Relaxed point defects in MgCd2Bi2Br9I3 (P31m)

Each is one defect in a periodic cell, named by the atoms that it adds and removes. Nearby atoms may have rearranged, and its site needn't be the most stable one. Unless it was free, the lattice is the bulk crystal's, which may come from another functional.

Pb in place of one Bi atom (Bi5Br27Cd6I9Mg3Pb, charge +1), relaxed in r2SCAN+rVV10:
51
Lattice="10.5577 6.0955 0 0 12.191 0 0 0 12.9564" pbc="T T T"
Cd 7.038 8.131 0.003
Cd 3.517 10.16 0.022
Cd 10.554 10.161 0.015
Cd 3.519 14.218 0.01
Br 2.385 4.126 1.478
Br 5.798 6.079 1.459
Br 2.386 8.039 1.49
Br 9.416 8.058 1.486
Br 5.912 10.23 1.49
Br 2.253 12.194 1.498
Br 9.306 12.198 1.477
Br 5.905 14.162 1.461
Br 9.407 16.314 1.457
Br 1.179 10.094 4.531
Br 4.653 4.059 4.573
Br 8.251 6.07 4.591
Br 4.791 8.132 4.56
Br 4.656 12.18 4.559
Br 8.189 14.203 4.565
Br 1.021 2.163 4.728
Br 1.138 5.945 4.688
Br 8.37 10.218 4.72
Bi 7.019 4.059 6.19
Bi 7.07 8.114 6.249
Bi 3.494 14.175 6.198
Bi 10.544 14.252 6.199
Bi 3.522 10.11 6.255
Pb 0.002 4.116 6.492
I 2.349 8.006 8.115
I 2.285 12.148 8.128
I 9.184 12.255 8.13
I 9.39 16.265 8.133
I 2.427 4.047 8.228
I 5.865 6.096 8.158
I 9.426 8.09 8.235
I 5.862 10.159 8.161
I 5.832 14.182 8.172
Br 4.643 4.138 11.438
Br 8.304 6.114 11.436
Br 8.173 14.156 11.436
Br 1.141 1.969 11.47
Br 1.243 6.097 11.452
Br 4.652 8.072 11.463
Br 1.146 10.226 11.459
Br 8.171 10.232 11.461
Br 4.759 12.189 11.461
Cd 7.039 4.065 12.921
Mg 3.517 6.098 12.948
Cd 0.005 8.128 12.955
Mg 0.001 12.19 12.954
Mg 7.035 12.193 12.951

Pb in place of one Bi atom (Bi15Br72Cd16I24Mg8Pb, charge -1), relaxed in r2SCAN+rVV10:
136
Lattice="-10.5577 -6.0955 -12.9564 -10.5577 -6.0955 12.9564 -17.5962 6.0955 0" pbc="T T T"
Mg -28.151 -0.002 -12.945
Br -18.731 -4.129 -11.461
Br -22.245 -1.967 -11.462
Br -25.88 -0.014 -11.473
Br -19.921 -6.095 -8.361
Br -12.863 -6.1 -8.362
Br -9.292 -4.205 -8.429
Br -23.466 -4.083 -8.357
Br -26.991 -2.034 -8.364
Br -19.953 -2.016 -8.358
Br -13.065 -2.048 -8.435
Br -16.46 -4.102 -8.347
Br -23.414 -0.027 -8.345
Pb -10.557 -2.034 -6.822
Bi -14.081 -8.095 -6.693
Bi -28.151 -4.078 -6.703
Bi -21.113 -4.054 -6.709
Bi -14.013 -4.035 -6.693
Bi -7.094 -4.032 -6.689
Bi -17.57 -2.052 -6.718
Bi -24.633 -2.006 -6.716
I -18.745 -8.094 -4.792
I -22.335 -6.092 -4.795
I -15.316 -6.097 -4.791
I -32.819 -4.105 -4.797
I -25.784 -4.099 -4.788
I -18.746 -4.097 -4.784
I -11.728 -4.11 -4.754
I -29.303 -2.003 -4.79
I -22.272 -1.997 -4.784
I -15.227 -1.984 -4.785
I -25.866 -0.011 -4.781
I -18.806 0.001 -4.792
I -11.772 0.022 -4.756
I -22.253 1.974 -4.788
I -8.174 -2.013 -4.75
Br -19.978 -10.225 -1.482
Br -23.5 -8.062 -1.483
Br -16.462 -8.063 -1.482
Br -33.937 -6.091 -1.484
Br -26.906 -6.09 -1.491
Br -19.865 -6.095 -1.484
Br -12.827 -6.104 -1.477
Br -30.539 -4.131 -1.482
Br -23.499 -4.128 -1.483
Br -16.455 -4.131 -1.493
Br -9.426 -4.135 -1.481
Br -27.02 -1.963 -1.484
Br -19.987 -1.962 -1.488
Br -12.944 -1.958 -1.485
Br -5.896 -1.963 -1.477
Br -23.382 -0.001 -1.485
Br -16.341 0.001 -1.487
Br -9.301 -0.001 -1.483
Br -19.979 1.966 -1.479
Br -12.945 1.969 -1.478
Br -16.466 4.125 -1.491
Cd -24.634 -10.159 0.024
Cd -28.158 -8.128 0.009
Cd -21.116 -8.128 0.023
Cd -14.078 -8.127 0.023
Mg -31.675 -6.095 0.016
Mg -24.638 -6.097 0.011
Mg -17.594 -6.093 0.011
Mg -10.559 -6.096 0.018
Cd -35.19 -4.065 0.024
Cd -28.153 -4.064 0.019
Cd -21.114 -4.064 0.023
Cd -14.073 -4.062 0.013
Cd -7.039 -4.063 0.014
Cd -24.634 -2.031 0.019
Cd -17.594 -2.029 0.009
Cd -10.559 -2.031 0.012
Cd -3.52 -2.031 0.023
Mg -21.114 0.001 0.017
Mg -14.075 0.001 0.018
Mg -7.037 0 0.019
Cd -17.596 2.03 0.02
Cd -10.556 2.03 0.015
Cd -14.074 4.06 0.013
Br -22.244 -10.232 1.495
Br -25.785 -8.059 1.482
Br -18.731 -8.056 1.494
Br -29.406 -6.095 1.495
Br -22.372 -6.096 1.494
Br -15.33 -6.09 1.495
Br -32.805 -4.131 1.503
Br -25.767 -4.132 1.495
Br -18.721 -4.119 1.482
Br -11.692 -4.129 1.497
Br -29.286 -1.969 1.5
Br -22.25 -1.965 1.498
Br -15.212 -1.966 1.494
Br -8.174 -1.966 1.496
Br -25.884 -0.001 1.498
Br -18.846 -0.001 1.495
Br -11.807 0.001 1.498
Br -4.769 0.004 1.505
Br -22.251 1.96 1.499
Br -15.213 1.962 1.5
Br -18.73 4.132 1.496
Br -19.872 -5.955 4.52
Br -16.444 -8.096 4.599
Br -26.976 -6.091 4.59
Br -12.893 -6.098 4.601
Br -30.515 -4.079 4.593
Br -23.483 -4.097 4.595
Br -16.42 -4.078 4.591
Br -9.395 -4.078 4.593
Br -26.99 -2.022 4.597
Br -19.952 -1.983 4.608
Br -12.914 -2.015 4.592
Br -5.876 -2.017 4.591
Br -23.441 -0.003 4.589
Br -16.404 -0.009 4.598
Br -19.944 2.021 4.602
Bi -17.629 -2.043 6.239
Bi -10.559 -2.03 6.248
Bi -24.625 2.024 6.248
Bi -28.159 -4.056 6.253
Bi -21.117 -4.137 6.262
Bi -14.077 -4.069 6.254
Bi -31.7 -2.054 6.266
Bi -24.609 -2.046 6.26
I -15.299 -6.09 8.167
I -25.788 -4.103 8.16
I -18.734 -4.119 8.167
I -11.704 -4.099 8.167
I -29.312 -1.985 8.162
I -22.264 -1.98 8.164
I -15.233 -1.998 8.163
I -25.856 -0.003 8.153
I -18.816 -0.009 8.172
Br -12.826 -6.095 11.473
Br -16.459 -4.136 11.47
Br -19.983 -1.962 11.467

Pb in place of one Bi atom (Bi15Br72Cd16I24Mg8Pb, atomic moments summing to 0.7 μB), relaxed in r2SCAN+rVV10:
136
Lattice="-10.5577 -6.0955 -12.9564 -10.5577 -6.0955 12.9564 -17.5962 6.0955 0" pbc="T T T"
Mg -10.558 -6.095 -12.947
Br -18.731 -4.13 -11.466
Br -22.25 -1.964 -11.463
Br -25.887 0.001 -11.466
Br -19.921 -6.092 -8.364
Br -12.872 -6.097 -8.364
Br -23.468 -4.082 -8.37
Br -16.412 -4.076 -8.374
Br -9.403 -4.058 -8.37
Br -26.992 -2.015 -8.363
Br -19.949 -2.016 -8.366
Br -12.883 -2.022 -8.378
Br -23.468 0.016 -8.364
Bi -14.073 -8.125 -6.711
Bi -28.155 -4.07 -6.71
Bi -21.116 -4.06 -6.707
Bi -14.046 -4.049 -6.717
Bi -7.07 -4.048 -6.705
Bi -24.632 -2.032 -6.709
Bi -17.585 -2.039 -6.712
Pb -10.552 -2.024 -6.663
I -18.739 -8.087 -4.795
I -22.331 -6.099 -4.793
I -15.285 -6.092 -4.801
I -32.824 -4.102 -4.795
I -25.787 -4.106 -4.793
I -18.746 -4.102 -4.792
I -11.725 -4.134 -4.765
I -29.304 -2.001 -4.788
I -22.265 -1.991 -4.788
I -15.217 -1.993 -4.792
I -8.149 -1.99 -4.757
I -25.862 -0.003 -4.794
I -18.814 -0.007 -4.799
I -11.81 0.045 -4.782
I -22.277 1.986 -4.799
Br -19.98 -10.225 -1.489
Br -23.499 -8.061 -1.486
Br -16.458 -8.061 -1.487
Br -33.942 -6.094 -1.485
Br -26.904 -6.095 -1.485
Br -19.865 -6.093 -1.487
Br -12.826 -6.094 -1.483
Br -30.538 -4.13 -1.487
Br -23.501 -4.129 -1.488
Br -16.46 -4.129 -1.487
Br -9.424 -4.133 -1.482
Br -27.019 -1.965 -1.483
Br -19.979 -1.965 -1.484
Br -12.941 -1.963 -1.484
Br -5.901 -1.965 -1.481
Br -23.385 0.002 -1.485
Br -16.345 0.001 -1.485
Br -9.31 0.003 -1.484
Br -19.98 1.966 -1.487
Br -12.942 1.967 -1.485
Br -16.459 4.13 -1.485
Cd -24.635 -10.159 0.015
Cd -17.597 -10.158 0.014
Cd -28.152 -8.127 0.016
Cd -21.114 -8.128 0.014
Cd -14.076 -8.128 0.015
Mg -31.673 -6.096 0.012
Mg -24.635 -6.095 0.01
Mg -17.595 -6.096 0.009
Mg -10.558 -6.096 0.015
Cd -28.155 -4.064 0.015
Cd -21.117 -4.064 0.014
Cd -14.077 -4.063 0.015
Cd -7.039 -4.064 0.016
Cd -24.633 -2.032 0.014
Cd -17.595 -2.032 0.015
Cd -10.557 -2.032 0.015
Mg -21.115 0.001 0.01
Mg -14.077 0.001 0.013
Mg -7.038 0.001 0.012
Cd -17.596 2.031 0.014
Cd -10.559 2.033 0.017
Cd -21.113 4.063 0.016
Cd -14.076 4.065 0.017
Br -22.251 -10.227 1.486
Br -25.766 -8.06 1.492
Br -18.729 -8.06 1.487
Br -29.404 -6.097 1.49
Br -22.367 -6.097 1.485
Br -15.327 -6.097 1.488
Br -32.809 -4.131 1.489
Br -25.771 -4.13 1.487
Br -18.731 -4.133 1.488
Br -11.694 -4.13 1.49
Br -29.289 -1.967 1.492
Br -22.25 -1.965 1.489
Br -15.212 -1.965 1.491
Br -8.173 -1.964 1.49
Br -25.884 -0.003 1.49
Br -18.846 -0.001 1.489
Br -11.807 -0.001 1.49
Br -4.768 -0.001 1.49
Br -22.25 1.964 1.489
Br -15.213 1.965 1.49
Br -18.729 4.13 1.49
Br -16.445 -8.107 4.598
Br -26.955 -6.095 4.592
Br -19.93 -6.109 4.581
Br -12.89 -6.101 4.589
Br -30.52 -4.087 4.58
Br -23.48 -4.081 4.569
Br -16.435 -4.09 4.586
Br -9.393 -4.083 4.586
Br -26.991 -2.016 4.587
Br -19.948 -2.022 4.576
Br -12.907 -2.015 4.59
Br -5.871 -2.015 4.589
Br -23.44 -0.003 4.585
Br -16.407 -0.011 4.591
Br -19.952 2.012 4.587
Bi -28.165 -4.062 6.241
Bi -21.119 -4.082 6.22
Bi -14.077 -4.065 6.245
Bi -31.681 -2.041 6.246
Bi -24.63 -2.035 6.241
Bi -17.599 -2.043 6.245
Bi -10.552 -2.033 6.247
Bi -24.633 2.03 6.245
I -18.757 -4.12 8.146
I -15.296 -6.099 8.164
I -25.801 -4.091 8.172
I -11.71 -4.102 8.165
I -29.31 -1.991 8.16
I -22.261 -1.998 8.151
I -15.232 -1.995 8.162
I -25.852 -0.002 8.158
I -18.816 -0.012 8.161
Br -12.828 -6.095 11.47
Br -16.462 -4.129 11.469
Br -19.978 -1.966 11.472
